Relaxed structures from a DFT study of an adlayer of C6H6 on Si-terminated Mo5Si3(110)

They can include metastable forms and reference structures, such as a clean host or a free molecule. Learned potentials proposed many of the starting structures, and made any amorphous part.

A slab (C6H6Mo50Si40), relaxed in rev-vdW-DF2 with the first 35 atoms held:
102
Lattice="14.0363 0 0 -6.6495 11.9353 0 0 0 27.5" pbc="T T F"
Si 1.071 0.597 6
Si 3.213 1.79 6
Si 5.356 2.984 6
Si 7.498 4.177 6
Si 9.64 5.371 6
Si -2.254 6.564 6
Si -0.111 7.758 6
Si 2.031 8.951 6
Si 4.173 10.145 6
Si 6.316 11.339 6
Mo 5.286 0.589 7.01
Mo 10.893 0.604 7.01
Mo 1.141 2.991 7.01
Mo 9.571 2.977 7.01
Mo -0.181 5.364 7.01
Mo 5.425 5.378 7.01
Mo -4.326 7.765 7.01
Mo 4.104 7.751 7.01
Mo -5.648 10.138 7.01
Mo -0.042 10.152 7.01
Si 8.089 0.597 7.129
Si -1.662 2.984 7.129
Si 2.622 5.371 7.129
Si 6.907 7.758 7.129
Si -2.845 10.145 7.129
Mo 2.634 0.311 8.058
Mo -0.491 0.882 8.058
Mo 6.918 2.699 8.058
Mo 3.793 3.269 8.058
Mo -2.833 5.086 8.058
Mo 8.078 5.656 8.058
Mo 1.451 7.473 8.058
Mo -1.674 8.043 8.058
Mo 5.736 9.86 8.058
Mo 2.611 10.43 8.058
Mo 7.036 0.01 9.427
Mo 9.142 1.181 9.425
Si 4.839 1.393 9.379
Si 1.588 2.186 9.379
Mo 11.322 2.398 9.425
Mo -0.608 3.568 9.427
Si 9.123 3.781 9.375
Si 5.874 4.575 9.378
Mo 1.57 4.785 9.429
Mo 3.676 5.955 9.428
Si -0.628 6.167 9.379
Si -3.879 6.961 9.378
Mo 5.854 7.172 9.428
Mo 7.96 8.343 9.428
Si 3.653 8.553 9.378
Si 0.408 9.348 9.379
Mo -3.897 9.559 9.428
Mo -1.792 10.729 9.429
Si -6.093 10.943 9.378
Si 4.69 11.737 9.377
Mo 2.647 0.286 10.728
Mo -0.503 0.904 10.731
Mo 6.931 2.674 10.725
Mo 3.78 3.293 10.726
Mo -2.82 5.062 10.725
Mo 8.064 5.683 10.727
Mo 1.465 7.448 10.728
Mo -1.686 8.068 10.727
Mo 5.752 9.83 10.716
Mo 2.6 10.452 10.731
Mo 5.288 0.59 11.732
Mo 10.89 0.606 11.731
Mo 1.141 2.987 11.734
Mo 9.57 2.982 11.719
Mo -0.179 5.364 11.732
Mo 5.424 5.376 11.732
Mo -4.327 7.763 11.732
Mo 4.106 7.752 11.732
Mo -5.647 10.137 11.732
Mo -0.041 10.148 11.733
Si 8.087 0.593 11.833
Si -1.659 2.984 11.832
Si 2.622 5.37 11.841
Si 6.907 7.758 11.843
Si -2.844 10.145 11.841
Si 4.185 10.144 12.746
Si 6.312 11.329 12.744
Si 1.072 0.592 12.763
Si 3.215 1.789 12.754
Si 5.357 2.984 12.757
Si 7.499 4.176 12.753
Si 9.641 5.369 12.756
Si -2.253 6.564 12.754
Si -0.111 7.756 12.757
Si 2.035 8.95 12.761
H 9.241 1.75 15.054
H 11.55 2.671 15.152
C 10.071 1.109 15.36
C 11.368 1.627 15.418
H 2.171 11.307 15.658
C 3.185 11.71 15.704
C 12.429 0.811 15.817
H -0.595 1.218 15.865
C 4.248 10.893 16.098
C 5.545 11.411 16.154
H 4.064 9.85 16.363
H 6.375 10.771 16.461

A slab (C6H6Mo50Si40), relaxed in rev-vdW-DF2 with the first 35 atoms held:
102
Lattice="14.0363 0 0 -6.6495 11.9353 0 0 0 27.5" pbc="T T F"
Si 1.071 0.597 6
Si 3.213 1.79 6
Si 5.356 2.984 6
Si 7.498 4.177 6
Si 9.64 5.371 6
Si -2.254 6.564 6
Si -0.111 7.758 6
Si 2.031 8.951 6
Si 4.173 10.145 6
Si 6.316 11.339 6
Mo 5.286 0.589 7.01
Mo 10.893 0.604 7.01
Mo 1.141 2.991 7.01
Mo 9.571 2.977 7.01
Mo -0.181 5.364 7.01
Mo 5.425 5.378 7.01
Mo -4.326 7.765 7.01
Mo 4.104 7.751 7.01
Mo -5.648 10.138 7.01
Mo -0.042 10.152 7.01
Si 8.089 0.597 7.129
Si -1.662 2.984 7.129
Si 2.622 5.371 7.129
Si 6.907 7.758 7.129
Si -2.845 10.145 7.129
Mo 2.634 0.311 8.058
Mo -0.491 0.882 8.058
Mo 6.918 2.699 8.058
Mo 3.793 3.269 8.058
Mo -2.833 5.086 8.058
Mo 8.078 5.656 8.058
Mo 1.451 7.473 8.058
Mo -1.674 8.043 8.058
Mo 5.736 9.86 8.058
Mo 2.611 10.43 8.058
Mo 7.036 0.011 9.427
Mo 9.143 1.182 9.428
Si 4.836 1.392 9.378
Si 1.59 2.187 9.379
Mo 11.322 2.398 9.428
Mo -0.609 3.568 9.429
Si 9.126 3.782 9.378
Si 5.872 4.575 9.377
Mo 1.569 4.784 9.427
Mo 3.675 5.955 9.425
Si -0.628 6.167 9.379
Si 10.157 6.96 9.379
Mo 5.855 7.172 9.425
Mo 7.961 8.343 9.427
Si 3.656 8.555 9.374
Si 0.407 9.349 9.378
Mo -3.897 9.559 9.429
Mo -1.792 10.729 9.428
Si -6.095 10.941 9.379
Si 4.69 11.735 9.378
Mo 2.648 0.287 10.728
Mo -0.504 0.907 10.727
Mo 6.934 2.669 10.716
Mo 3.782 3.291 10.731
Mo 11.215 5.06 10.728
Mo 8.066 5.678 10.731
Mo 1.464 7.448 10.725
Mo -1.687 8.068 10.726
Mo 5.749 9.836 10.725
Mo 2.597 10.457 10.727
Mo 5.289 0.59 11.732
Mo 10.892 0.602 11.732
Mo 1.141 2.987 11.733
Mo 9.572 2.977 11.732
Mo -0.179 5.364 11.732
Mo 5.423 5.38 11.731
Mo 4.102 7.756 11.719
Mo 9.711 7.761 11.733
Mo -5.646 10.139 11.733
Mo -0.043 10.15 11.732
Si 8.09 0.596 11.843
Si -1.662 2.984 11.841
Si 2.621 5.368 11.833
Si 6.911 7.758 11.832
Si -2.845 10.144 11.841
Si 5.367 2.982 12.747
Si 7.494 4.167 12.743
Si 1.072 0.595 12.757
Si 3.217 1.788 12.76
Si 9.641 5.366 12.763
Si -2.252 6.564 12.754
Si -0.11 7.758 12.757
Si 2.032 8.95 12.753
Si 4.174 10.144 12.756
Si 6.316 11.338 12.754
H 5.443 7.429 15.049
H 3.408 6.001 15.149
C 4.382 5.582 15.414
C 5.525 6.384 15.355
H 7.664 6.48 15.649
C 6.771 5.852 15.696
C 4.485 4.248 15.815
H 3.591 3.623 15.864
C 5.731 3.713 16.15
C 6.875 4.515 16.09
H 7.849 4.099 16.353
H 5.814 2.67 16.458

A slab (C6H6Mo50Si40), relaxed in rev-vdW-DF2 with the first 35 atoms held:
102
Lattice="14.0363 0 0 -6.6495 11.9353 0 0 0 27.5" pbc="T T F"
Si 1.071 0.597 6
Si 3.213 1.79 6
Si 5.356 2.984 6
Si 7.498 4.177 6
Si 9.64 5.371 6
Si -2.254 6.564 6
Si -0.111 7.758 6
Si 2.031 8.951 6
Si 4.173 10.145 6
Si 6.316 11.339 6
Mo 5.286 0.589 7.01
Mo 10.893 0.604 7.01
Mo 1.141 2.991 7.01
Mo 9.571 2.977 7.01
Mo -0.181 5.364 7.01
Mo 5.425 5.378 7.01
Mo -4.326 7.765 7.01
Mo 4.104 7.751 7.01
Mo -5.648 10.138 7.01
Mo -0.042 10.152 7.01
Si 8.089 0.597 7.129
Si -1.662 2.984 7.129
Si 2.622 5.371 7.129
Si 6.907 7.758 7.129
Si -2.845 10.145 7.129
Mo 2.634 0.311 8.058
Mo -0.491 0.882 8.058
Mo 6.918 2.699 8.058
Mo 3.793 3.269 8.058
Mo -2.833 5.086 8.058
Mo 8.078 5.656 8.058
Mo 1.451 7.473 8.058
Mo -1.674 8.043 8.058
Mo 5.736 9.86 8.058
Mo 2.611 10.43 8.058
Mo 7.036 0.011 9.427
Mo 9.143 1.182 9.428
Si 4.836 1.392 9.378
Si 1.59 2.187 9.379
Mo 11.322 2.398 9.428
Mo -0.609 3.568 9.429
Si 9.126 3.782 9.378
Si 5.872 4.575 9.377
Mo 1.569 4.784 9.427
Mo 3.675 5.955 9.425
Si -0.629 6.167 9.379
Si 10.157 6.96 9.379
Mo 5.855 7.172 9.425
Mo 7.961 8.343 9.427
Si 3.656 8.555 9.375
Si 0.407 9.349 9.378
Mo -3.897 9.559 9.429
Mo -1.792 10.729 9.428
Si -6.095 10.941 9.379
Si 4.69 11.735 9.378
Mo 2.647 0.287 10.728
Mo -0.504 0.907 10.727
Mo 6.934 2.669 10.716
Mo 3.782 3.291 10.731
Mo 11.215 5.06 10.729
Mo 8.066 5.678 10.731
Mo 1.464 7.448 10.725
Mo -1.687 8.068 10.726
Mo 5.749 9.836 10.725
Mo 2.597 10.456 10.726
Mo 5.289 0.59 11.732
Mo 10.892 0.602 11.732
Mo 1.141 2.987 11.734
Mo 9.572 2.976 11.732
Mo -0.179 5.364 11.732
Mo 5.423 5.38 11.731
Mo 4.103 7.756 11.719
Mo 9.711 7.761 11.733
Mo -5.646 10.138 11.733
Mo -0.043 10.15 11.732
Si 8.09 0.596 11.843
Si -1.662 2.984 11.841
Si 2.621 5.368 11.833
Si 6.911 7.758 11.833
Si -2.845 10.144 11.841
Si 5.367 2.982 12.747
Si 7.494 4.167 12.743
Si 1.072 0.595 12.757
Si 3.217 1.787 12.76
Si 9.64 5.366 12.763
Si -2.252 6.563 12.754
Si -0.11 7.758 12.757
Si 2.032 8.95 12.753
Si 4.174 10.144 12.756
Si 6.316 11.338 12.754
H 5.266 7.377 15.029
H 3.329 5.823 15.178
C 5.42 6.343 15.344
C 4.331 5.471 15.432
H 7.553 6.577 15.602
C 6.703 5.895 15.671
C 4.525 4.15 15.843
H 3.674 3.47 15.914
C 6.898 4.572 16.076
C 5.809 3.7 16.163
H 7.9 4.221 16.329
H 5.962 2.666 16.479

A slab (C6H6Mo50Si40), relaxed in rev-vdW-DF2 with the first 35 atoms held:
102
Lattice="14.0363 0 0 -6.6495 11.9353 0 0 0 27.5" pbc="T T F"
Si 1.071 0.597 6
Si 3.213 1.79 6
Si 5.356 2.984 6
Si 7.498 4.177 6
Si 9.64 5.371 6
Si -2.254 6.564 6
Si -0.111 7.758 6
Si 2.031 8.951 6
Si 4.173 10.145 6
Si 6.316 11.339 6
Mo 5.286 0.589 7.01
Mo 10.893 0.604 7.01
Mo 1.141 2.991 7.01
Mo 9.571 2.977 7.01
Mo -0.181 5.364 7.01
Mo 5.425 5.378 7.01
Mo -4.326 7.765 7.01
Mo 4.104 7.751 7.01
Mo -5.648 10.138 7.01
Mo -0.042 10.152 7.01
Si 8.089 0.597 7.129
Si -1.662 2.984 7.129
Si 2.622 5.371 7.129
Si 6.907 7.758 7.129
Si -2.845 10.145 7.129
Mo 2.634 0.311 8.058
Mo -0.491 0.882 8.058
Mo 6.918 2.699 8.058
Mo 3.793 3.269 8.058
Mo -2.833 5.086 8.058
Mo 8.078 5.656 8.058
Mo 1.451 7.473 8.058
Mo -1.674 8.043 8.058
Mo 5.736 9.86 8.058
Mo 2.611 10.43 8.058
Mo 7.036 0.01 9.427
Mo 9.142 1.181 9.425
Si 4.838 1.393 9.379
Si 1.588 2.186 9.379
Mo 11.322 2.398 9.425
Mo -0.608 3.569 9.427
Si 9.123 3.781 9.375
Si 5.874 4.575 9.378
Mo 1.57 4.785 9.429
Mo 3.675 5.955 9.428
Si -0.628 6.167 9.379
Si -3.879 6.961 9.378
Mo 5.854 7.172 9.427
Mo 7.96 8.343 9.428
Si 3.653 8.553 9.378
Si 0.408 9.348 9.379
Mo -3.897 9.559 9.428
Mo -1.792 10.729 9.429
Si -6.093 10.943 9.378
Si 4.69 11.737 9.377
Mo 2.646 0.286 10.728
Mo -0.503 0.903 10.731
Mo 6.931 2.674 10.725
Mo 3.78 3.293 10.726
Mo -2.82 5.062 10.725
Mo 8.064 5.682 10.726
Mo 1.465 7.448 10.728
Mo -1.686 8.068 10.726
Mo 5.752 9.83 10.715
Mo 2.6 10.452 10.732
Mo 5.287 0.59 11.732
Mo 10.89 0.605 11.732
Mo 1.141 2.987 11.733
Mo 9.57 2.983 11.72
Mo -0.18 5.364 11.732
Mo 5.424 5.376 11.732
Mo -4.326 7.764 11.732
Mo 4.106 7.751 11.731
Mo -5.647 10.137 11.731
Mo -0.041 10.148 11.733
Si 8.087 0.594 11.833
Si -1.659 2.984 11.833
Si 2.622 5.37 11.841
Si 6.907 7.757 11.843
Si -2.844 10.145 11.841
Si 4.186 10.141 12.746
Si 6.312 11.326 12.743
Si 1.071 0.592 12.763
Si 3.215 1.789 12.754
Si 5.357 2.983 12.757
Si 7.498 4.177 12.753
Si 9.641 5.37 12.756
Si -2.253 6.564 12.754
Si -0.111 7.756 12.757
Si 2.035 8.949 12.761
H 9.752 2.191 14.935
C 10.326 1.328 15.282
H 12.209 2.389 15.286
H 8.601 0.028 15.372
C 9.678 0.116 15.536
C 11.704 1.442 15.488
C 12.434 0.342 15.944
C 3.759 10.951 15.991
H 13.51 0.431 16.108
H 3.253 10.004 16.191
C 5.138 11.064 16.196
H 5.709 10.203 16.548

A slab (C6H6Mo50Si40), relaxed in rev-vdW-DF2 with the first 35 atoms held:
102
Lattice="14.0363 0 0 -6.6495 11.9353 0 0 0 27.5" pbc="T T F"
Si 1.071 0.597 6
Si 3.213 1.79 6
Si 5.356 2.984 6
Si 7.498 4.177 6
Si 9.64 5.371 6
Si -2.254 6.564 6
Si -0.111 7.758 6
Si 2.031 8.951 6
Si 4.173 10.145 6
Si 6.316 11.339 6
Mo 5.286 0.589 7.01
Mo 10.893 0.604 7.01
Mo 1.141 2.991 7.01
Mo 9.571 2.977 7.01
Mo -0.181 5.364 7.01
Mo 5.425 5.378 7.01
Mo -4.326 7.765 7.01
Mo 4.104 7.751 7.01
Mo -5.648 10.138 7.01
Mo -0.042 10.152 7.01
Si 8.089 0.597 7.129
Si -1.662 2.984 7.129
Si 2.622 5.371 7.129
Si 6.907 7.758 7.129
Si -2.845 10.145 7.129
Mo 2.634 0.311 8.058
Mo -0.491 0.882 8.058
Mo 6.918 2.699 8.058
Mo 3.793 3.269 8.058
Mo -2.833 5.086 8.058
Mo 8.078 5.656 8.058
Mo 1.451 7.473 8.058
Mo -1.674 8.043 8.058
Mo 5.736 9.86 8.058
Mo 2.611 10.43 8.058
Mo 7.036 0.013 9.428
Mo 9.142 1.183 9.429
Si 4.838 1.393 9.378
Si 1.589 2.187 9.374
Mo 11.32 2.399 9.427
Mo -0.61 3.569 9.425
Si 9.123 3.782 9.379
Si 5.873 4.575 9.379
Mo 1.57 4.787 9.425
Mo 3.676 5.958 9.427
Si -0.628 6.167 9.377
Si 10.155 6.96 9.378
Mo 5.854 7.174 9.429
Mo 7.959 8.344 9.428
Si 3.654 8.555 9.379
Si 0.409 9.35 9.378
Mo -3.898 9.56 9.428
Mo -1.792 10.731 9.427
Si -6.095 10.942 9.378
Si 4.69 11.736 9.379
Mo 2.648 0.285 10.727
Mo -0.505 0.906 10.725
Mo 6.932 2.674 10.726
Mo 3.781 3.293 10.725
Mo -2.822 5.064 10.731
Mo 8.065 5.682 10.728
Mo 1.462 7.451 10.731
Mo -1.69 8.073 10.716
Mo 5.748 9.835 10.726
Mo 2.597 10.455 10.728
Mo 5.287 0.591 11.732
Mo 10.891 0.603 11.732
Mo 1.142 2.986 11.719
Mo 9.57 2.981 11.733
Mo -0.178 5.362 11.731
Mo 5.424 5.378 11.732
Mo -4.327 7.765 11.732
Mo 4.103 7.755 11.733
Mo -5.648 10.14 11.732
Mo -0.044 10.152 11.732
Si 8.089 0.598 11.841
Si 12.37 2.984 11.832
Si 2.625 5.375 11.832
Si 6.906 7.758 11.841
Si -2.845 10.146 11.843
Si -2.249 6.574 12.743
Si -0.122 7.76 12.746
Si 1.07 0.598 12.756
Si 3.213 1.792 12.753
Si 5.355 2.984 12.757
Si 7.497 4.178 12.754
Si 9.64 5.376 12.763
Si 2.027 8.954 12.76
Si 4.173 10.147 12.757
Si 6.316 11.339 12.754
H -0.591 3.311 15.122
H 1.646 4.401 15.07
C -0.49 4.363 15.397
C 0.766 4.976 15.366
C 0.896 6.32 15.724
H 1.879 6.797 15.702
H 11.44 4.614 15.812
C -1.615 5.095 15.785
C -1.486 6.441 16.136
C -0.23 7.054 16.105
H -2.365 7.014 16.435
H -0.128 8.105 16.382

A slab (C12H12Mo50Si40), relaxed in rev-vdW-DF2 with the first 35 atoms held:
114
Lattice="14.0363 0 0 -6.6495 11.9353 0 0 0 27.5" pbc="T T F"
Si 1.071 0.597 6
Si 3.213 1.79 6
Si 5.356 2.984 6
Si 7.498 4.177 6
Si 9.64 5.371 6
Si -2.254 6.564 6
Si -0.111 7.758 6
Si 2.031 8.951 6
Si 4.173 10.145 6
Si 6.316 11.339 6
Mo 5.286 0.589 7.01
Mo 10.893 0.604 7.01
Mo 1.141 2.991 7.01
Mo 9.571 2.977 7.01
Mo -0.181 5.364 7.01
Mo 5.425 5.378 7.01
Mo -4.326 7.765 7.01
Mo 4.104 7.751 7.01
Mo -5.648 10.138 7.01
Mo -0.042 10.152 7.01
Si 8.089 0.597 7.129
Si -1.662 2.984 7.129
Si 2.622 5.371 7.129
Si 6.907 7.758 7.129
Si -2.845 10.145 7.129
Mo 2.634 0.311 8.058
Mo -0.491 0.882 8.058
Mo 6.918 2.699 8.058
Mo 3.793 3.269 8.058
Mo -2.833 5.086 8.058
Mo 8.078 5.656 8.058
Mo 1.451 7.473 8.058
Mo -1.674 8.043 8.058
Mo 5.736 9.86 8.058
Mo 2.611 10.43 8.058
Mo 7.036 0.011 9.427
Mo 9.142 1.181 9.425
Si 4.838 1.393 9.379
Si 1.589 2.186 9.376
Mo 11.321 2.398 9.426
Mo -0.609 3.569 9.426
Si 9.123 3.781 9.376
Si 5.874 4.575 9.379
Mo 1.57 4.786 9.425
Mo 3.676 5.956 9.426
Si -0.628 6.166 9.378
Si 10.155 6.96 9.378
Mo 5.854 7.173 9.428
Mo 7.96 8.343 9.428
Si 3.652 8.553 9.379
Si 0.41 9.349 9.379
Mo -3.897 9.559 9.428
Mo -1.792 10.729 9.429
Si -6.092 10.943 9.378
Si 4.69 11.737 9.378
Mo 2.647 0.285 10.729
Mo -0.504 0.902 10.728
Mo 6.931 2.675 10.726
Mo 3.781 3.292 10.727
Mo -2.82 5.064 10.728
Mo 8.065 5.682 10.729
Mo 1.463 7.451 10.732
Mo -1.688 8.071 10.72
Mo 5.751 9.831 10.717
Mo 2.6 10.452 10.732
Mo 5.289 0.59 11.734
Mo 10.889 0.603 11.733
Mo 1.142 2.984 11.722
Mo 9.57 2.983 11.722
Mo -0.177 5.364 11.733
Mo 5.425 5.376 11.734
Mo -4.326 7.764 11.732
Mo 4.105 7.752 11.734
Mo -5.648 10.137 11.732
Mo -0.042 10.148 11.734
Si 8.087 0.593 11.832
Si -1.662 2.983 11.831
Si 2.625 5.374 11.83
Si 6.906 7.757 11.844
Si -2.844 10.145 11.844
Si -2.25 6.571 12.747
Si 6.313 11.328 12.745
Si 1.069 0.593 12.763
Si 3.214 1.79 12.755
Si 5.356 2.983 12.76
Si 7.499 4.176 12.755
Si 9.645 5.371 12.763
Si -0.118 7.758 12.753
Si 2.032 8.951 12.762
Si 4.183 10.142 12.75
H 0.514 3.389 15.028
H 2.457 4.941 15.05
H 8.578 1.147 15.088
H 10.65 2.514 15.093
C 9.524 0.699 15.401
C 10.691 1.468 15.405
C 0.379 4.424 15.353
C 1.472 5.296 15.366
C 11.903 0.9 15.808
H 12.816 1.5 15.815
H -1.733 4.194 15.755
C -0.879 4.874 15.762
C 1.304 6.619 15.778
H 2.159 7.299 15.783
H 2.008 10.694 15.784
C 2.921 11.294 15.791
C -1.047 6.198 16.174
C 0.043 7.072 16.176
C 4.135 10.723 16.182
C 5.3 11.494 16.195
H -2.031 6.551 16.489
H -0.09 8.109 16.492
H 4.174 9.673 16.481
H 6.248 11.049 16.502

A slab (C12H12Mo50Si40), relaxed in rev-vdW-DF2 with the first 35 atoms held:
114
Lattice="14.0363 0 0 -6.6495 11.9353 0 0 0 27.5" pbc="T T F"
Si 1.071 0.597 6
Si 3.213 1.79 6
Si 5.356 2.984 6
Si 7.498 4.177 6
Si 9.64 5.371 6
Si -2.254 6.564 6
Si -0.111 7.758 6
Si 2.031 8.951 6
Si 4.173 10.145 6
Si 6.316 11.339 6
Mo 5.286 0.589 7.01
Mo 10.893 0.604 7.01
Mo 1.141 2.991 7.01
Mo 9.571 2.977 7.01
Mo -0.181 5.364 7.01
Mo 5.425 5.378 7.01
Mo -4.326 7.765 7.01
Mo 4.104 7.751 7.01
Mo -5.648 10.138 7.01
Mo -0.042 10.152 7.01
Si 8.089 0.597 7.129
Si -1.662 2.984 7.129
Si 2.622 5.371 7.129
Si 6.907 7.758 7.129
Si -2.845 10.145 7.129
Mo 2.634 0.311 8.058
Mo -0.491 0.882 8.058
Mo 6.918 2.699 8.058
Mo 3.793 3.269 8.058
Mo -2.833 5.086 8.058
Mo 8.078 5.656 8.058
Mo 1.451 7.473 8.058
Mo -1.674 8.043 8.058
Mo 5.736 9.86 8.058
Mo 2.611 10.43 8.058
Mo 7.037 0.011 9.428
Mo 9.142 1.181 9.426
Si 4.839 1.392 9.379
Si 1.587 2.186 9.379
Mo 11.322 2.398 9.425
Mo -0.608 3.569 9.427
Si 9.121 3.78 9.375
Si 5.875 4.575 9.379
Mo 1.57 4.785 9.43
Mo 3.675 5.955 9.429
Si -0.626 6.168 9.379
Si 10.156 6.961 9.377
Mo 5.853 7.172 9.425
Mo 7.96 8.343 9.423
Si 3.653 8.553 9.379
Si 0.408 9.348 9.38
Mo -3.896 9.559 9.426
Mo -1.79 10.729 9.429
Si -6.093 10.944 9.375
Si 4.691 11.737 9.378
Mo 2.647 0.287 10.728
Mo -0.504 0.905 10.732
Mo 6.93 2.675 10.727
Mo 3.78 3.293 10.727
Mo -2.819 5.06 10.72
Mo 8.065 5.68 10.731
Mo 1.464 7.448 10.73
Mo -1.686 8.066 10.729
Mo 5.752 9.831 10.717
Mo 2.6 10.452 10.732
Mo 5.288 0.59 11.734
Mo 10.891 0.604 11.733
Mo 1.142 2.987 11.734
Mo 9.57 2.985 11.721
Mo -0.181 5.365 11.733
Mo 5.424 5.375 11.733
Mo 4.105 7.75 11.733
Mo 9.707 7.766 11.73
Mo -5.647 10.141 11.722
Mo -0.04 10.148 11.736
Si 8.088 0.595 11.835
Si -1.659 2.984 11.833
Si 2.622 5.37 11.842
Si 6.904 7.754 11.832
Si -2.841 10.145 11.837
Si -2.258 6.56 12.75
Si 6.314 11.328 12.747
Si 1.072 0.592 12.762
Si 3.214 1.788 12.756
Si 5.356 2.983 12.759
Si 7.5 4.174 12.757
Si 9.645 5.374 12.754
Si -0.114 7.755 12.764
Si 2.035 8.95 12.763
Si 4.186 10.141 12.75
H 9.877 2.343 14.91
H 6.995 8.359 15.043
H -5.042 9.84 15.058
H 12.333 2.601 15.232
C 10.47 1.505 15.286
H 8.772 0.173 15.428
C 7.962 7.967 15.369
C 9.086 8.798 15.374
C 11.847 1.653 15.475
C 9.847 0.29 15.585
H 7.201 5.984 15.758
C 8.078 6.634 15.768
C -3.712 8.3 15.786
H -2.835 8.951 15.785
C 12.601 0.583 15.962
H -0.359 0.697 16.111
C 3.953 11.157 16.073
C 9.319 6.133 16.173
C -3.596 6.967 16.187
H 3.467 10.207 16.306
C 5.33 11.303 16.262
H 9.412 5.09 16.485
H -2.628 6.577 16.506
H 5.92 10.468 16.645

A slab (C12H12Mo50Si40), relaxed in rev-vdW-DF2 with the first 35 atoms held:
114
Lattice="14.0363 0 0 -6.6495 11.9353 0 0 0 27.5" pbc="T T F"
Si 1.071 0.597 6
Si 3.213 1.79 6
Si 5.356 2.984 6
Si 7.498 4.177 6
Si 9.64 5.371 6
Si -2.254 6.564 6
Si -0.111 7.758 6
Si 2.031 8.951 6
Si 4.173 10.145 6
Si 6.316 11.339 6
Mo 5.286 0.589 7.01
Mo 10.893 0.604 7.01
Mo 1.141 2.991 7.01
Mo 9.571 2.977 7.01
Mo -0.181 5.364 7.01
Mo 5.425 5.378 7.01
Mo -4.326 7.765 7.01
Mo 4.104 7.751 7.01
Mo -5.648 10.138 7.01
Mo -0.042 10.152 7.01
Si 8.089 0.597 7.129
Si -1.662 2.984 7.129
Si 2.622 5.371 7.129
Si 6.907 7.758 7.129
Si -2.845 10.145 7.129
Mo 2.634 0.311 8.058
Mo -0.491 0.882 8.058
Mo 6.918 2.699 8.058
Mo 3.793 3.269 8.058
Mo -2.833 5.086 8.058
Mo 8.078 5.656 8.058
Mo 1.451 7.473 8.058
Mo -1.674 8.043 8.058
Mo 5.736 9.86 8.058
Mo 2.611 10.43 8.058
Mo 7.036 0.012 9.424
Mo 9.143 1.184 9.426
Si 4.84 1.393 9.378
Si 1.586 2.187 9.379
Mo 11.321 2.401 9.429
Mo -0.61 3.57 9.429
Si 9.121 3.78 9.379
Si 5.876 4.575 9.375
Mo 1.568 4.786 9.427
Mo 3.675 5.957 9.425
Si -0.628 6.169 9.379
Si -3.878 6.963 9.379
Mo 5.854 7.174 9.425
Mo 7.96 8.345 9.428
Si 3.656 8.553 9.378
Si 0.403 9.347 9.375
Mo -3.899 9.561 9.429
Mo -1.794 10.732 9.426
Si -6.097 10.943 9.38
Si 4.694 11.738 9.379
Mo 2.646 0.289 10.729
Mo -0.504 0.907 10.73
Mo 6.931 2.676 10.732
Mo 3.778 3.296 10.719
Mo -2.821 5.062 10.727
Mo 8.066 5.681 10.727
Mo 1.464 7.45 10.731
Mo -1.686 8.068 10.728
Mo 5.747 9.838 10.732
Mo 2.596 10.459 10.716
Mo 5.29 0.59 11.731
Mo 10.89 0.605 11.734
Mo 1.14 2.991 11.733
Mo 9.571 2.981 11.734
Mo -0.182 5.367 11.734
Mo 5.426 5.372 11.721
Mo 4.107 7.75 11.731
Mo 9.708 7.765 11.734
Mo -5.649 10.143 11.736
Mo -0.041 10.149 11.722
Si 8.092 0.602 11.832
Si -1.663 2.985 11.842
Si 2.619 5.371 11.835
Si 6.908 7.761 11.835
Si -2.848 10.145 11.836
Si 3.218 1.797 12.748
Si 2.034 8.963 12.744
Si 4.161 10.148 12.749
Si 1.074 0.601 12.764
Si 5.349 2.984 12.753
Si 7.495 4.184 12.759
Si 9.64 5.372 12.759
Si -2.254 6.566 12.756
Si -0.111 7.763 12.763
Si 6.312 11.342 12.762
H 7.906 0.045 15.063
H 4.083 5.702 15.06
H -0.738 10.491 15.057
H 6.115 7.136 15.171
C 6.934 0.433 15.378
C 4 6.742 15.383
C 5.141 7.547 15.447
C -0.836 11.533 15.372
H 1.861 6.64 15.676
C 2.753 7.269 15.731
C 4.569 0.092 15.771
C 6.809 1.765 15.777
H 7.684 2.419 15.776
H -2.956 11.374 15.762
C 5.035 8.878 15.857
H 5.927 9.507 15.905
C 2.646 8.602 16.137
C 4.443 1.424 16.171
C 5.562 2.262 16.169
C 3.787 9.406 16.2
H 1.671 9.014 16.407
H 3.471 1.813 16.48
H 5.465 3.305 16.48
H 3.704 10.448 16.517
